Relaxed structures: Pbam PbZrO3(100) on P4/nmm Bi2OS2(001)

1 cell of PbZrO3(100) on 6 of Bi2OS2(001), with [001] along [100]; the film is strained by +0.4% and −3.6% in the plane and +1.4% along its normal. The learned potential PET-MAD placed the film on the substrate, for up to three pairs of terminations. DFT then relaxed up to 6 Å on each side of the interface, with the rest of the substrate held and the rest of the film rigid, and the same atoms of each slab alone.

The interface (48 Bi, 108 O, 28 Pb, 48 S and 28 Zr atoms), relaxed in r2SCAN+rVV10:
260
Lattice="7.9017 0 0 0 11.8525 0 0 0 64" pbc="T T F"
S 0.004 1.98 7.598
S 3.955 1.98 7.598
S 0.004 5.93 7.598
S 3.955 5.93 7.598
S 0.004 9.881 7.598
S 3.955 9.881 7.598
Bi 1.967 0.002 7.941
Bi 5.918 0.002 7.941
Bi 1.967 3.952 7.941
Bi 5.918 3.952 7.941
Bi 1.967 7.903 7.941
Bi 5.918 7.903 7.941
S 1.976 0.002 10.427
S 5.927 0.002 10.427
S 1.976 3.952 10.427
S 5.927 3.952 10.427
S 1.976 7.903 10.427
S 5.927 7.903 10.427
Bi 0 1.975 11.761
Bi 3.951 1.975 11.761
Bi 0 5.926 11.761
Bi 3.951 5.926 11.761
Bi 0 9.877 11.761
Bi 3.951 9.877 11.761
O 0 0 13.016
O 3.951 0 13.016
O 1.975 1.975 13.016
O 5.926 1.975 13.016
O 0 3.951 13.016
O 3.951 3.951 13.016
O 1.975 5.926 13.016
O 5.926 5.926 13.016
O 0 7.902 13.016
O 3.951 7.902 13.016
O 1.975 9.877 13.016
O 5.926 9.877 13.016
Bi 1.975 0 14.271
Bi 5.926 0 14.271
Bi 1.975 3.951 14.271
Bi 5.926 3.951 14.271
Bi 1.975 7.902 14.271
Bi 5.926 7.902 14.271
S 0 1.975 15.622
S 3.951 1.975 15.622
S 0 5.926 15.622
S 3.951 5.926 15.622
S 0 9.877 15.622
S 3.951 9.877 15.622
Bi 0 1.975 18.126
Bi 3.951 1.975 18.126
Bi 0 5.926 18.126
Bi 3.951 5.926 18.126
Bi 0 9.877 18.126
Bi 3.951 9.877 18.126
S 1.975 0 18.487
S 5.926 0 18.487
S 1.975 3.951 18.487
S 5.926 3.951 18.487
S 1.975 7.902 18.487
S 5.926 7.902 18.487
S 0 1.975 21.465
S 3.951 1.975 21.465
S 0 5.926 21.465
S 3.951 5.926 21.465
S 0 9.877 21.465
S 3.951 9.877 21.465
Bi 1.975 0 21.826
Bi 5.926 0 21.826
Bi 1.975 3.951 21.826
Bi 5.926 3.951 21.826
Bi 1.975 7.902 21.826
Bi 5.926 7.902 21.826
S 1.975 0 24.33
S 5.926 0 24.33
S 1.975 3.951 24.33
S 5.926 3.951 24.33
S 1.975 7.902 24.33
S 5.926 7.902 24.33
Bi 0 1.975 25.681
Bi 3.951 1.975 25.681
Bi 0 5.926 25.681
Bi 3.951 5.926 25.681
Bi 0 9.877 25.681
Bi 3.951 9.877 25.681
O 0 0 26.936
O 3.951 0 26.936
O 1.975 1.975 26.936
O 5.926 1.975 26.936
O 0 3.951 26.936
O 3.951 3.951 26.936
O 1.975 5.926 26.936
O 5.926 5.926 26.936
O 0 7.902 26.936
O 3.951 7.902 26.936
O 1.975 9.877 26.936
O 5.926 9.877 26.936
Bi 1.975 0 28.191
Bi 5.926 0 28.191
Bi 1.975 3.951 28.191
Bi 5.926 3.951 28.191
Bi 1.975 7.902 28.191
Bi 5.926 7.902 28.191
S 0 5.921 29.449
S 3.951 5.919 29.436
S 0.001 9.89 29.55
S 3.954 9.891 29.544
S 0.002 1.975 29.65
S 3.95 1.976 29.678
Bi 3.953 5.894 31.99
Bi 7.891 5.918 31.999
Bi 0.007 9.885 32.025
Bi 3.96 9.883 32.021
Bi 0 1.945 32.138
Bi 3.954 1.94 32.169
S 1.988 7.807 32.445
S 5.907 7.797 32.452
S 1.972 11.764 32.493
S 5.928 11.776 32.499
S 1.953 3.918 32.582
S 5.938 3.913 32.571
O 3.94 5.588 34.508
O 7.884 5.748 34.561
Zr 1.956 5.459 35.142
Zr 5.904 5.531 35.181
Pb 7.885 8.683 35.444
Pb 3.73 8.633 35.452
O 2.155 7.102 36.183
O 5.759 7.147 36.242
O 1.833 9.797 36.403
O 6.004 4.16 36.522
O 6.246 9.91 36.459
O 2.298 1.196 36.619
O 1.802 4.205 36.568
O 5.62 0.99 36.865
Pb 7.462 11.637 37.434
Pb 3.693 11.684 37.524
O 7.897 8.125 37.738
O 3.931 8.615 37.717
Zr 1.934 2.619 37.894
Zr 5.843 2.67 37.932
Zr 1.913 8.641 38.145
Zr 5.927 8.617 38.093
O 7.843 2.271 38.236
Pb 3.925 5.702 38.29
O 3.901 3.12 38.387
Pb 7.899 5.565 38.377
O 2.147 6.946 39.301
O 5.711 6.997 39.34
O 6.174 10.144 39.412
O 6.263 4.148 39.531
O 2.308 1.204 39.572
O 1.558 4.128 39.554
O 1.748 10.021 39.561
O 5.611 1.318 39.709
O 3.924 5.306 40.641
Pb 3.896 2.621 40.718
Pb 7.835 2.725 40.681
O 7.874 6.039 40.8
Zr 1.948 11.552 40.914
Zr 5.899 11.551 40.915
Zr 1.948 5.627 41.072
Zr 5.898 5.625 41.072
O 7.874 0.114 41.194
Pb 3.925 8.539 41.243
Pb 7.874 8.644 41.288
O 3.923 11.167 41.316
O 2.224 7.218 42.334
O 5.624 7.218 42.334
O 1.745 4.151 42.485
O 6.099 4.151 42.485
O 1.574 10.077 42.485
O 6.273 10.078 42.485
O 2.226 1.087 42.631
O 5.621 1.088 42.629
O 3.924 8.986 43.653
Pb 7.876 11.51 43.682
Pb 3.922 11.619 43.723
O 7.874 8.186 43.773
Zr 1.948 2.675 43.897
Zr 5.898 2.675 43.898
Zr 1.949 8.6 44.052
Zr 5.899 8.602 44.052
O 7.874 2.262 44.17
Pb 3.923 5.687 44.228
O 3.923 3.059 44.301
Pb 7.873 5.582 44.266
O 2.221 7.009 45.316
O 5.625 7.01 45.317
O 1.571 4.153 45.464
O 6.275 4.152 45.464
O 1.745 10.077 45.466
O 6.105 10.075 45.468
O 2.221 1.29 45.613
O 5.624 1.288 45.612
O 3.923 5.242 46.63
Pb 3.924 2.609 46.707
Pb 7.875 2.717 46.662
O 7.874 6.039 46.764
Zr 1.948 11.552 46.878
Zr 5.899 11.551 46.878
Zr 1.948 5.627 47.035
Zr 5.898 5.625 47.036
O 7.874 0.114 47.157
Pb 3.925 8.539 47.206
Pb 7.874 8.644 47.251
O 3.923 11.167 47.279
O 2.224 7.218 48.298
O 5.624 7.218 48.297
O 1.745 4.151 48.448
O 6.099 4.151 48.448
O 1.574 10.077 48.448
O 6.273 10.078 48.448
O 2.226 1.087 48.594
O 5.621 1.088 48.592
O 3.924 8.986 49.616
Pb 7.876 11.51 49.645
O 7.874 8.186 49.736
Pb 3.922 11.619 49.687
Zr 1.948 2.675 49.861
Zr 5.898 2.675 49.861
Zr 1.949 8.6 50.015
Zr 5.899 8.602 50.015
O 7.874 2.262 50.133
Pb 7.873 5.582 50.229
Pb 3.923 5.687 50.191
O 3.923 3.059 50.264
O 5.616 6.995 51.223
O 2.282 7.065 51.309
O 1.553 4.163 51.379
O 6.276 4.157 51.391
O 1.763 10.121 51.392
O 6.152 10.043 51.492
O 2.183 1.335 51.607
O 5.68 1.301 51.584
O 3.908 5.207 52.52
Pb 3.925 2.633 52.627
Pb 7.897 2.767 52.565
O 7.853 6.034 52.682
Zr 1.921 11.515 52.799
Zr 5.942 11.537 52.844
Zr 5.853 5.648 52.985
Zr 1.946 5.699 53.019
O 0.001 0.192 53.204
O 3.942 11.47 53.254
Pb 3.747 8.491 53.431
Pb 7.543 8.487 53.51
O 5.666 7.309 54.076
O 1.838 4.114 54.342
O 2.247 7.167 54.256
O 5.986 4.139 54.37
O 6.292 10.236 54.476
O 1.806 10.357 54.545
O 5.721 1.126 54.734
O 2.18 1.182 54.765
Pb 0.001 11.421 55.522
Pb 3.774 11.521 55.501
Zr 5.891 2.78 55.729
Zr 1.967 2.836 55.758
O 7.881 2.663 56.361
O 3.937 2.841 56.432

The strained slab of Pbam PbZrO3(100) alone (84 O, 28 Pb and 28 Zr atoms), relaxed in r2SCAN+rVV10:
140
Lattice="7.9017 0 0 0 11.8525 0 0 0 35.84" pbc="T T F"
O 3.932 5.446 6.947
O 7.875 5.62 7.002
Zr 1.96 5.46 7.606
Zr 5.891 5.524 7.639
Pb 3.737 8.656 7.878
Pb 7.886 8.716 7.854
O 2.159 7.117 8.595
O 5.738 7.173 8.638
O 1.813 9.791 8.825
O 6.28 9.922 8.894
O 6.002 4.188 9.023
O 2.276 1.17 9.126
O 1.815 4.223 9.058
O 5.638 0.994 9.335
Pb 7.501 11.659 9.903
Pb 3.724 11.703 10.022
O 3.934 8.654 10.119
O 7.899 8.125 10.155
Zr 1.935 2.63 10.364
Zr 5.847 2.676 10.4
Zr 5.934 8.624 10.529
Zr 1.911 8.646 10.581
O 7.846 2.268 10.714
Pb 3.923 5.687 10.742
Pb 7.895 5.564 10.826
O 3.903 3.12 10.857
O 2.151 6.962 11.745
O 5.713 7.005 11.775
O 6.166 10.138 11.861
O 1.556 4.132 12.019
O 6.268 4.147 11.998
O 1.75 10.034 11.99
O 2.311 1.221 12.053
O 5.599 1.316 12.168
O 3.924 5.315 13.091
Pb 3.9 2.622 13.191
Pb 7.842 2.73 13.152
O 7.874 6.041 13.255
Zr 1.948 11.554 13.368
Zr 5.899 11.553 13.369
Zr 1.948 5.629 13.526
Zr 5.898 5.627 13.527
O 7.874 0.117 13.647
Pb 3.924 8.541 13.697
Pb 7.874 8.646 13.742
O 3.923 11.169 13.769
O 2.224 7.22 14.789
O 5.623 7.221 14.788
O 1.745 4.153 14.939
O 6.099 4.153 14.939
O 1.574 10.079 14.939
O 6.273 10.08 14.939
O 2.226 1.089 15.085
O 5.621 1.091 15.083
O 3.924 8.988 16.107
Pb 7.876 11.512 16.136
O 7.874 8.188 16.227
Pb 3.922 11.621 16.177
Zr 1.948 2.677 16.351
Zr 5.898 2.677 16.352
Zr 1.949 8.602 16.506
Zr 5.898 8.604 16.506
O 7.874 2.264 16.624
Pb 7.873 5.584 16.72
Pb 3.922 5.689 16.682
O 3.923 3.061 16.755
O 2.221 7.012 17.77
O 5.625 7.012 17.77
O 1.571 4.155 17.917
O 6.275 4.154 17.918
O 1.744 10.079 17.92
O 6.105 10.077 17.922
O 2.22 1.292 18.067
O 5.624 1.29 18.066
Pb 7.874 2.719 19.116
O 3.923 5.244 19.083
Pb 3.924 2.611 19.161
O 7.874 6.041 19.218
Zr 1.948 11.554 19.331
Zr 5.899 11.553 19.332
Zr 1.948 5.629 19.489
Zr 5.898 5.627 19.49
O 7.874 0.117 19.611
Pb 3.924 8.541 19.66
Pb 7.874 8.646 19.705
O 3.923 11.169 19.733
O 2.224 7.22 20.752
O 5.623 7.221 20.751
O 1.745 4.153 20.902
O 6.099 4.153 20.902
O 1.574 10.079 20.902
O 6.273 10.08 20.902
O 2.226 1.089 21.048
O 5.621 1.091 21.046
O 3.924 8.988 22.07
Pb 7.876 11.512 22.099
Pb 3.922 11.621 22.14
O 7.874 8.188 22.19
Zr 1.948 2.677 22.315
Zr 5.898 2.677 22.315
Zr 1.949 8.602 22.469
Zr 5.898 8.604 22.469
O 7.874 2.264 22.587
Pb 3.922 5.689 22.645
O 3.923 3.061 22.718
Pb 7.873 5.584 22.683
O 5.616 6.997 23.677
O 1.553 4.165 23.833
O 6.276 4.159 23.845
O 2.282 7.067 23.763
O 1.763 10.123 23.846
O 6.152 10.045 23.946
O 5.68 1.303 24.038
O 2.182 1.337 24.061
Pb 7.897 2.769 25.019
O 3.908 5.21 24.974
Pb 3.925 2.635 25.081
O 7.853 6.036 25.136
Zr 1.921 11.517 25.253
Zr 5.942 11.539 25.298
Zr 5.853 5.651 25.439
Zr 1.946 5.702 25.473
O 0.001 0.194 25.658
O 3.942 11.472 25.708
Pb 3.747 8.493 25.885
Pb 7.543 8.489 25.963
O 5.666 7.311 26.53
O 2.247 7.169 26.71
O 1.838 4.116 26.796
O 5.986 4.142 26.824
O 6.291 10.238 26.93
O 1.806 10.36 26.999
O 5.72 1.128 27.188
O 2.18 1.184 27.219
Pb 0.001 11.423 27.976
Pb 3.774 11.523 27.955
Zr 1.967 2.838 28.212
Zr 5.891 2.782 28.183
O 7.88 2.666 28.815
O 3.937 2.843 28.887

The interface (48 Bi, 108 O, 28 Pb, 48 S and 28 Zr atoms), relaxed in r2SCAN+rVV10:
260
Lattice="7.9017 0 0 0 11.8525 0 0 0 64" pbc="T T F"
S 0.004 1.98 7.564
S 3.955 1.98 7.564
S 0.004 5.93 7.564
S 3.955 5.93 7.564
S 0.004 9.881 7.564
S 3.955 9.881 7.564
Bi 1.967 0.002 7.907
Bi 5.918 0.002 7.907
Bi 1.967 3.952 7.907
Bi 5.918 3.952 7.907
Bi 1.967 7.903 7.907
Bi 5.918 7.903 7.907
S 1.976 0.002 10.392
S 5.927 0.002 10.392
S 1.976 3.952 10.392
S 5.927 3.952 10.392
S 1.976 7.903 10.392
S 5.927 7.903 10.392
Bi 0 1.975 11.727
Bi 3.951 1.975 11.727
Bi 0 5.926 11.727
Bi 3.951 5.926 11.727
Bi 0 9.877 11.727
Bi 3.951 9.877 11.727
O 0 0 12.982
O 3.951 0 12.982
O 1.975 1.975 12.982
O 5.926 1.975 12.982
O 0 3.951 12.982
O 3.951 3.951 12.982
O 1.975 5.926 12.982
O 5.926 5.926 12.982
O 0 7.902 12.982
O 3.951 7.902 12.982
O 1.975 9.877 12.982
O 5.926 9.877 12.982
Bi 1.975 0 14.237
Bi 5.926 0 14.237
Bi 1.975 3.951 14.237
Bi 5.926 3.951 14.237
Bi 1.975 7.902 14.237
Bi 5.926 7.902 14.237
S 0 1.975 15.588
S 3.951 1.975 15.588
S 0 5.926 15.588
S 3.951 5.926 15.588
S 0 9.877 15.588
S 3.951 9.877 15.588
Bi 0 1.975 18.092
Bi 3.951 1.975 18.092
Bi 0 5.926 18.092
Bi 3.951 5.926 18.092
Bi 0 9.877 18.092
Bi 3.951 9.877 18.092
S 1.975 0 18.453
S 5.926 0 18.453
S 1.975 3.951 18.453
S 5.926 3.951 18.453
S 1.975 7.902 18.453
S 5.926 7.902 18.453
S 0 1.975 21.431
S 3.951 1.975 21.431
S 0 5.926 21.431
S 3.951 5.926 21.431
S 0 9.877 21.431
S 3.951 9.877 21.431
Bi 1.975 0 21.792
Bi 5.926 0 21.792
Bi 1.975 3.951 21.792
Bi 5.926 3.951 21.792
Bi 1.975 7.902 21.792
Bi 5.926 7.902 21.792
S 1.975 0 24.296
S 5.926 0 24.296
S 1.975 3.951 24.296
S 5.926 3.951 24.296
S 1.975 7.902 24.296
S 5.926 7.902 24.296
Bi 0 1.975 25.647
Bi 3.951 1.975 25.647
Bi 0 5.926 25.647
Bi 3.951 5.926 25.647
Bi 0 9.877 25.647
Bi 3.951 9.877 25.647
O 0 0 26.902
O 3.951 0 26.902
O 1.975 1.975 26.902
O 5.926 1.975 26.902
O 0 3.951 26.902
O 3.951 3.951 26.902
O 1.975 5.926 26.902
O 5.926 5.926 26.902
O 0 7.902 26.902
O 3.951 7.902 26.902
O 1.975 9.877 26.902
O 5.926 9.877 26.902
Bi 1.975 0 28.157
Bi 5.926 0 28.157
Bi 1.975 3.951 28.157
Bi 5.926 3.951 28.157
Bi 1.975 7.902 28.157
Bi 5.926 7.902 28.157
S 3.951 1.991 29.448
S 0 1.982 29.456
S 3.951 5.936 29.466
S 0 9.864 29.524
S 0 5.923 29.596
S 3.951 9.862 29.576
Bi 3.952 5.939 31.943
Bi 3.953 1.93 32.014
Bi 0.002 1.96 32.01
Bi 0 9.836 31.991
Bi 0.001 5.926 32.085
Bi 3.951 9.877 32.066
S 1.987 7.818 32.445
S 5.921 7.819 32.445
S 1.979 11.785 32.445
S 5.929 11.784 32.444
S 1.984 3.846 32.476
S 5.925 3.845 32.477
O 3.955 2.322 34.537
O 0.004 2.386 34.574
Zr 2.002 2.558 35.199
Zr 5.909 2.558 35.199
Pb 3.955 5.775 35.413
Pb 0.003 11.242 35.383
O 2.206 4.099 36.314
O 5.705 4.098 36.315
O 1.865 1.034 36.438
O 6.047 1.032 36.436
O 2.518 6.952 36.659
O 5.393 6.951 36.657
O 1.422 10.062 36.682
O 6.488 10.06 36.683
O 0.005 5.423 37.817
Pb 3.957 8.354 37.778
Pb 0.006 8.659 37.78
Zr 2.002 11.508 38.018
Zr 5.909 11.508 38.019
Zr 1.968 5.572 38.078
Zr 5.943 5.572 38.077
O 3.955 5.068 38.228
O 3.955 11.063 38.176
Pb 0.004 2.732 38.278
O 0.005 0.123 38.425
Pb 3.955 2.788 38.39
O 1.802 3.81 39.313
O 6.109 3.812 39.314
O 2.179 6.995 39.541
O 5.731 6.997 39.538
O 1.603 9.968 39.543
O 6.307 9.97 39.545
O 2.333 0.97 39.654
O 5.577 0.972 39.653
O 0.004 2.216 40.673
Pb 0.006 11.469 40.718
O 3.955 2.976 40.816
Pb 3.956 11.577 40.815
Zr 1.98 8.488 40.931
Zr 5.931 8.489 40.93
Zr 1.98 2.562 41.089
Zr 5.931 2.564 41.088
O 3.955 8.904 41.209
Pb 0.006 5.476 41.259
Pb 3.955 5.581 41.304
O 0.004 8.104 41.331
O 1.705 4.156 42.35
O 6.207 4.155 42.351
O 2.18 1.088 42.501
O 5.728 1.088 42.501
O 2.354 7.015 42.501
O 5.557 7.014 42.501
O 1.702 9.878 42.645
O 6.209 9.876 42.647
O 0.005 5.923 43.669
Pb 3.957 8.447 43.698
Pb 0.004 8.556 43.739
O 3.955 5.123 43.789
Zr 1.979 11.464 43.914
Zr 5.931 11.465 43.913
Zr 1.98 5.539 44.068
Zr 5.932 5.537 44.068
Pb 0.004 2.624 44.244
O 3.955 11.052 44.186
Pb 3.955 2.519 44.282
O 0.004 11.849 44.317
O 1.706 3.947 45.333
O 6.204 3.947 45.332
O 2.356 1.089 45.48
O 5.554 1.09 45.48
O 2.186 7.012 45.484
O 5.728 7.014 45.482
O 1.706 10.078 45.628
O 6.204 10.079 45.629
O 0.004 2.179 46.645
Pb 0.006 11.399 46.723
Pb 3.956 11.506 46.678
O 3.955 2.976 46.78
Zr 1.98 8.488 46.894
Zr 5.931 8.489 46.894
Zr 1.98 2.562 47.052
Zr 5.931 2.564 47.051
Pb 0.006 5.476 47.222
O 3.955 8.904 47.173
Pb 3.955 5.581 47.267
O 0.004 8.104 47.295
O 1.705 4.156 48.313
O 6.207 4.155 48.314
O 2.18 1.088 48.464
O 5.728 1.088 48.464
O 2.354 7.015 48.464
O 5.557 7.014 48.464
O 1.702 9.878 48.608
O 6.209 9.876 48.61
O 0.005 5.923 49.632
Pb 3.957 8.447 49.661
Pb 0.004 8.556 49.703
O 3.955 5.123 49.752
Zr 1.979 11.464 49.877
Zr 5.931 11.465 49.877
Zr 1.98 5.539 50.031
Zr 5.932 5.537 50.031
O 3.955 11.052 50.149
Pb 3.955 2.519 50.245
Pb 0.004 2.624 50.207
O 0.004 11.849 50.28
O 2.342 1.185 51.341
O 5.565 1.182 51.344
O 1.614 4.045 51.409
O 6.292 4.039 51.403
O 2.148 6.982 51.454
O 5.765 6.978 51.458
O 1.76 10.197 51.623
O 6.153 10.193 51.616
O 0.002 2.067 52.518
O 3.956 8.933 52.531
Pb 3.953 11.226 52.564
Pb 0.003 11.28 52.658
O 3.953 2.962 52.773
Zr 1.986 2.511 52.948
Zr 5.921 2.517 52.944
Zr 1.988 8.454 52.897
Zr 5.927 8.457 52.896
O 0.007 8.522 53.094
Pb 0.011 5.403 53.158
Pb 3.963 5.684 53.232
O 1.401 3.962 54.313
O 6.491 3.981 54.305
O 2.54 7.093 54.341
O 5.372 7.102 54.343
O 1.945 1.145 54.525
O 5.985 1.173 54.547
O 2.256 9.888 54.6
O 5.67 9.903 54.588
Pb 3.953 8.259 55.648
Pb 7.884 2.948 55.656
Zr 2.017 11.452 55.709
Zr 5.909 11.457 55.707
O 0.011 11.463 56.309
O 3.963 11.501 56.434

The strained slab of Pbam PbZrO3(100) alone (84 O, 28 Pb and 28 Zr atoms), relaxed in r2SCAN+rVV10:
140
Lattice="7.9017 0 0 0 11.8525 0 0 0 35.84" pbc="T T F"
O 3.972 2.495 6.967
O 0.016 2.546 7.077
Zr 2.021 2.549 7.682
Zr 5.919 2.537 7.686
Pb 3.953 5.714 7.782
Pb 7.839 11.11 7.786
O 6.025 0.966 8.846
O 2.265 4.102 8.801
O 5.669 4.075 8.821
O 1.936 1.029 8.891
O 2.551 6.905 9.076
O 5.378 6.885 9.064
O 6.477 10.025 9.122
O 1.379 10.073 9.091
Pb 3.988 8.307 10.193
O 0.012 5.44 10.307
Pb 0.02 8.646 10.298
Zr 5.937 5.547 10.512
Zr 1.987 5.559 10.512
Zr 1.997 11.494 10.454
Zr 5.904 11.486 10.475
O 3.949 11.04 10.627
Pb 0.007 2.727 10.722
Pb 3.95 2.794 10.833
O 3.96 5.066 10.826
O 0.001 0.113 10.86
O 1.781 3.784 11.759
O 6.141 3.794 11.772
O 5.74 7.019 11.946
O 2.171 7.003 11.965
O 1.586 9.937 11.959
O 6.319 9.949 11.972
O 2.325 0.942 12.099
O 5.576 0.949 12.094
O 0.005 2.176 13.127
Pb 0.013 11.473 13.162
O 3.956 2.962 13.257
Pb 3.951 11.565 13.261
Zr 1.98 8.474 13.371
Zr 5.931 8.475 13.37
Zr 1.98 2.548 13.529
Zr 5.931 2.55 13.528
O 3.956 8.89 13.649
Pb 0.006 5.462 13.699
Pb 3.956 5.566 13.744
O 0.005 8.089 13.771
O 1.705 4.141 14.79
O 6.208 4.141 14.791
O 2.181 1.073 14.941
O 5.728 1.074 14.941
O 2.355 7 14.941
O 5.557 7 14.941
O 1.703 9.864 15.085
O 6.209 9.862 15.087
O 0.006 5.909 16.109
Pb 3.957 8.433 16.138
O 3.956 5.109 16.229
Pb 0.004 8.542 16.179
Zr 1.98 11.45 16.354
Zr 5.932 11.451 16.354
Zr 1.98 5.524 16.508
Zr 5.932 5.523 16.508
O 3.956 11.038 16.626
Pb 3.955 2.505 16.722
Pb 0.004 2.61 16.684
O 0.005 11.835 16.757
O 1.707 3.933 17.773
O 6.204 3.932 17.772
O 2.357 1.075 17.92
O 5.554 1.075 17.92
O 2.187 6.997 17.924
O 5.728 6.999 17.922
O 1.706 10.063 18.068
O 6.204 10.065 18.069
O 0.004 2.165 19.085
Pb 3.956 11.492 19.119
O 3.956 2.962 19.22
Pb 0.006 11.384 19.163
Zr 1.98 8.474 19.334
Zr 5.931 8.475 19.334
Zr 1.98 2.548 19.492
Zr 5.931 2.55 19.491
O 3.956 8.89 19.613
Pb 0.006 5.462 19.662
Pb 3.956 5.566 19.707
O 0.005 8.089 19.735
O 1.705 4.141 20.753
O 6.208 4.141 20.754
O 2.181 1.073 20.904
O 5.728 1.074 20.904
O 2.355 7 20.904
O 5.557 7 20.904
O 1.703 9.864 21.048
O 6.209 9.862 21.05
O 0.006 5.909 22.072
Pb 3.957 8.433 22.101
Pb 0.004 8.542 22.142
O 3.956 5.109 22.192
Zr 1.98 11.45 22.317
Zr 5.932 11.451 22.317
Zr 1.98 5.524 22.471
Zr 5.932 5.523 22.471
Pb 0.004 2.61 22.647
O 3.956 11.038 22.589
Pb 3.955 2.505 22.685
O 0.005 11.835 22.72
O 2.342 1.17 23.781
O 5.566 1.167 23.784
O 1.614 4.03 23.849
O 6.292 4.025 23.843
O 2.149 6.968 23.894
O 5.765 6.964 23.898
O 1.76 10.182 24.063
O 6.153 10.178 24.057
O 0.002 2.053 24.958
O 3.957 8.919 24.971
Pb 3.954 11.212 25.004
Pb 0.004 11.266 25.098
O 3.953 2.948 25.213
Zr 1.988 8.439 25.337
Zr 5.927 8.443 25.336
Zr 1.986 2.497 25.388
Zr 5.921 2.503 25.384
O 0.007 8.508 25.534
Pb 0.012 5.388 25.598
Pb 3.964 5.67 25.672
O 6.491 3.967 26.745
O 1.402 3.948 26.753
O 2.54 7.079 26.781
O 5.373 7.088 26.783
O 1.946 1.131 26.965
O 5.986 1.158 26.987
O 2.256 9.873 27.041
O 5.67 9.888 27.028
Pb 7.884 2.934 28.096
Pb 3.953 8.245 28.088
Zr 2.017 11.438 28.148
Zr 5.91 11.443 28.147
O 0.012 11.449 28.749
O 3.963 11.487 28.874
